Relaxed surfaces of CaAl2O4 (P63)

Miller indices refer to the conventional cell with roughly a = 8.7 Å, c = 8.1 Å. A slab's termination, or an adsorbate's site, needn't be the most stable one. Unless it was free, the lattice is the bulk crystal's, which may come from another functional.

A (0001) slab (24 Al, 12 Ca and 48 O atoms), relaxed in r2SCAN with the first 38 atoms held:
84
Lattice="8.7446 0 0 -4.3723 7.5731 0 0 0 30.3491" pbc="T T F"
Ca 0 0 12.13
O 2.824 0.921 12.055
O 6.535 1.985 12.055
O 3.758 4.667 12.055
Ca 0 5.049 12.105
Al 2.868 0.211 13.653
O 0.011 1.699 13.722
Al 7.128 2.379 13.653
Al 3.121 4.984 13.653
O -2.906 6.714 13.722
O 2.895 6.732 13.722
O -1.524 4.13 13.854
O 1.557 4.188 13.854
O -0.033 6.828 13.854
Al 1.302 2.569 14.518
Al -2.798 5.161 14.518
Al 1.496 7.416 14.518
O 2.734 1.584 14.745
O 6.006 1.576 14.745
O 4.377 4.413 14.745
Ca 0 5.049 15.604
O 0.614 2.906 16.102
O -2.163 5.588 16.102
O 1.549 6.652 16.102
Ca 0 0 16.176
Ca 4.372 2.524 16.152
Al 1.252 2.589 17.7
Al -2.756 5.195 17.7
Al 1.504 7.362 17.7
O 1.477 0.841 17.769
O 7.278 0.859 17.769
O 4.362 5.874 17.769
O 4.405 0.745 17.9
O 2.815 3.385 17.9
O 5.896 3.443 17.9
Al 2.876 0.157 18.564
Al 7.171 2.413 18.564
Al 3.07 5.004 18.564
Ca 0 5.049 7.634
O 0.663 2.919 7.864
O -2.176 5.539 7.864
O 1.512 6.688 7.864
Ca 0 0 8.206
Ca 4.372 2.524 8.471
Al 1.211 2.627 9.47
Al -2.703 5.211 9.47
Al 1.492 7.308 9.47
O 1.516 0.873 9.629
O 7.231 0.876 9.629
O 4.371 5.824 9.629
O 4.415 0.756 9.805
O 2.82 3.372 9.805
O 5.883 3.445 9.805
Al 2.877 0.163 10.473
Al 7.165 2.41 10.473
Al 3.075 5 10.473
O -0.012 3.166 10.637
O -1.625 6.001 10.637
O 1.637 5.98 10.637
Ca 4.372 2.524 11.773
O -0.014 3.169 18.764
O -1.621 6 18.764
O 1.635 5.976 18.764
Ca 4.372 2.524 19.685
O 2.771 0.973 20.128
O 6.516 1.914 20.128
O 3.829 4.686 20.128
Ca 0 0 20.223
Ca 0 5.049 20.282
Al 2.876 0.211 21.733
O 0.014 1.786 21.68
Al 7.124 2.385 21.733
Al 3.117 4.977 21.733
O -2.833 6.668 21.68
O 2.818 6.692 21.68
O -1.591 4.123 21.794
O 1.597 4.134 21.794
O -0.007 6.889 21.794
Al 5.855 0.002 22.229
Al 1.447 2.501 22.229
Al 5.815 5.069 22.229
O 2.663 1.52 22.823
O 6.097 1.546 22.823
O 4.357 4.507 22.823

A (10-10) slab (24 Al, 12 Ca and 48 O atoms), relaxed in r2SCAN with the first 34 atoms held:
84
Lattice="8.0937 0 0 0 8.7446 0 0 0 29.4783" pbc="T T F"
O 3.643 2.906 11.811
O 3.643 5.849 11.793
O 6.023 7.196 11.873
O 0.619 1.634 12.528
O 0.619 7.106 12.536
O 7.69 4.383 12.652
O 6.023 2.163 12.938
Al 7.621 2.756 13.331
Al 4.438 2.798 13.365
Ca 2.025 0 13.477
Ca 5.524 0 13.477
Al 3.574 5.624 13.542
Al 0.391 5.675 13.522
O 1.976 4.987 13.858
O 4.666 4.368 14.112
O 3.774 7.187 14.338
O 3.774 1.524 14.395
O 7.821 2.848 15.083
O 7.821 5.93 15.141
O 0.619 0.005 15.366
O 6.023 8.13 15.62
Al 7.621 7.493 15.936
Ca 1.478 4.372 16.001
Ca 6.072 4.372 16.001
Al 4.438 7.442 15.956
Al 0.391 1.574 16.113
Al 3.574 1.617 16.147
O 1.976 2.209 16.541
O 3.643 8.734 16.826
O 4.666 2.739 16.95
O 4.666 6.011 16.942
O 1.976 5.921 17.605
O 7.69 1.467 17.667
O 7.69 7.268 17.685
O 7.475 7.484 7.683
O 7.409 1.714 7.826
O 0.369 4.527 7.757
Ca 0.966 0.284 8.045
O 1.914 6.917 8.242
Al 0.253 6.142 8.31
Ca 6.023 0.098 8.507
Al 7.487 3.31 8.456
O 5.877 4.087 8.738
Al 3.28 6.137 8.8
Al 4.408 3.312 8.891
O 3.156 4.452 9.112
O 4.411 1.67 9.299
O 4.526 7.119 9.424
O 1.871 1.386 10.014
O 8.022 5.989 10.115
O 7.864 3.111 10.239
O 7.565 0.112 10.313
Al 0.318 1.547 10.788
Al 3.426 1.465 10.767
Ca 6.27 4.654 10.973
Ca 1.702 4.311 11.061
Al 4.424 7.269 11.168
Al 7.651 7.346 11.16
O 3.769 0.044 11.745
O 7.816 4.329 17.733
Al 0.377 5.848 18.311
Al 3.604 5.771 18.319
Ca 5.749 0.062 18.417
Ca 2.223 8.463 18.505
Al 4.365 2.826 18.69
Al 7.473 2.907 18.711
O 3.817 1.261 19.24
O 3.518 4.261 19.165
O 3.975 7.128 19.363
O 5.918 2.986 19.464
O 0.479 5.998 20.054
O 0.365 2.702 20.179
O 7.203 8.665 20.366
Al 0.361 1.06 20.587
O 1.83 0.285 20.741
Al 7.326 6.98 20.678
Al 3.441 1.062 21.023
Ca 1.976 4.274 20.971
O 5.961 6.2 21.236
Al 4.3 6.975 21.169
Ca 5.013 4.088 21.433
O 3.362 2.658 21.653
O 4.416 8.59 21.721
O 3.428 5.633 21.796

A (11-22) slab (48 Al, 24 Ca and 96 O atoms), relaxed in r2SCAN with the first 68 atoms held:
168
Lattice="11.9154 0 0 0 15.1461 0 0 0 26.7727" pbc="T T F"
Al 0.864 0.211 11.205
O 6.896 0.859 11.23
O 0.93 6.732 11.237
Al 0.781 9.952 11.282
O 6.919 10.958 11.388
O 0.985 11.704 11.366
Ca 9.25 10.097 11.615
O 4.082 10.479 11.563
Ca 3.293 12.622 11.615
Al 7.557 12.577 11.702
Al 7.415 7.73 11.834
Al 7.357 2.413 11.887
Ca 9.639 0 12.035
Ca 3.665 2.524 12.017
Ca 9.622 5.049 12.017
Ca 3.682 7.573 12.035
O 1.507 1.584 12.098
Al 5.903 5.195 12.055
O 7.468 5.997 12.095
Al 5.821 14.935 12.132
O 0.038 4.188 12.242
O 5.847 8.414 12.2
O 11.797 14.287 12.208
O 5.971 3.443 12.265
Al 5.635 10.162 12.303
O 9.138 12.24 12.398
Al 0.501 12.734 12.718
Al 0.444 7.416 12.771
O 0.7 9.149 12.845
O 6.661 13.562 12.842
Al 0.302 2.569 12.903
O 8.452 8.494 13.033
O 10.729 1.699 13.197
O 4.756 5.874 13.211
O 4.877 0.745 13.278
O 10.786 6.828 13.323
O 2.044 13.161 13.45
O 7.968 1.985 13.481
O 1.559 6.652 13.899
O 5.455 10.733 13.958
O 11.42 11.987 13.952
Al 9.756 12.557 14.004
Al 9.571 7.784 14.175
O 3.687 8.432 14.2
O 9.637 14.306 14.207
Al 9.488 2.379 14.252
O 9.692 4.13 14.336
O 3.71 3.385 14.358
O 0.873 2.906 14.533
Ca 6.042 2.524 14.585
Ca 0.084 5.049 14.585
Al 4.348 5.004 14.672
Al 4.206 0.157 14.804
Al 4.149 9.986 14.857
Ca 0.473 0 15.005
Ca 6.431 7.573 15.005
Ca 0.456 10.097 14.987
Ca 6.414 12.622 14.987
Al 2.694 12.768 15.025
Al 2.612 7.362 15.102
O 10.214 9.157 15.068
O 4.26 13.57 15.064
O 2.639 0.841 15.17
O 8.589 6.714 15.178
O 2.762 11.016 15.235
O 8.744 11.761 15.212
Al 2.426 2.589 15.273
O 5.929 4.667 15.368
O 2.358 2.464 7.579
O 9.29 14.175 7.992
O 6.075 11.989 8.115
O 9.787 8.241 8.242
O 0.199 10.119 8.198
O 4.141 14.285 8.276
O 10.154 3.177 8.45
O 6.777 6.915 8.406
Al 4.586 12.646 8.423
Ca 0.508 2.531 8.538
Al 3.717 2.532 8.52
O 7.383 2.33 8.553
O 4.628 3.982 8.658
O 3.526 6.719 8.825
Al 10.536 9.739 8.816
Ca 6.839 4.454 8.856
Al 10.416 4.78 8.917
Al 8.458 7.37 8.958
Ca 0.95 7.966 9.036
O 9.249 10.97 9.027
Ca 7.258 15.105 9.002
Al 5.198 7.331 9.081
Ca 6.975 10.329 9.108
Ca 0.912 12.119 9.068
Al 9.295 12.735 9.077
Al 10.531 14.877 9.101
O 3.341 11.642 9.158
O 9.096 5.735 9.339
O 4.946 9.038 9.322
Al 8.879 2.364 9.397
O 0.127 4.894 9.391
Al 3.783 5.182 9.605
O 10.937 13.225 9.6
O 0.033 0.682 9.653
Al 3.674 14.945 9.82
O 9.374 0.792 9.915
O 3.89 1.535 9.907
Al 3.648 10.064 9.927
O 8.009 13.282 10.179
O 8.028 8.372 10.334
O 2.13 9.262 10.308
O 5.217 5.876 10.497
O 11.167 9.43 10.519
O 2.166 14.363 10.497
O 2.623 4.424 10.684
O 8.531 3.31 10.889
O 4.818 14.155 10.914
Al 0.982 5.021 10.969
Al 9.182 5.122 15.736
O 9.468 1.565 15.812
O 3.451 5.988 15.771
Al 9.275 14.97 15.783
O 5.365 0.881 15.912
Al 9.165 10.231 16.014
O 1.713 13.562 16.207
O 1.591 8.186 16.317
O 7.651 9.377 16.255
O 10.784 5.39 16.364
O 4.884 9.251 16.404
O 7.72 14.429 16.549
O 10.675 14.156 16.55
O 2.053 3.368 16.834
O 8.105 4.281 16.849
Al 6.478 4.928 17.014
Al 6.301 0.168 17.224
O 6.362 6.694 17.222
Al 6.325 10 17.194
O 0.535 11.086 17.178
O 5.981 11.719 17.163
O 0.563 1.017 17.351
Al 0.622 2.719 17.528
O 10.812 8.339 17.482
Al 1.356 12.557 17.615
O 9.783 10.791 17.65
Al 4.651 12.652 17.719
Al 0.525 7.7 17.762
Ca 9.153 13.006 17.841
Ca 2.737 0.116 17.934
Ca 2.979 5.401 17.948
Ca 2.716 9.616 17.898
Ca 8.713 7.554 17.955
Al 5.256 7.822 17.993
Al 11.348 9.951 18.001
O 5.074 14.265 17.972
Al 11.384 14.905 18.033
Ca 9.064 2.278 18.054
O 5.305 4.174 18.087
Al 11.023 5.26 18.127
O 3.079 12.083 18.076
O 6.687 1.598 18.188
O 0.742 6.032 18.216
O 11.23 3.467 18.285
Al 5.202 2.494 18.43
O 3.664 7.498 18.432
O 9.856 0.182 18.707
O 6.267 9.072 18.652
O 0.667 13.769 18.663
O 3.726 1.793 18.774
O 9.664 5.931 18.891
O 0.797 9.11 18.855
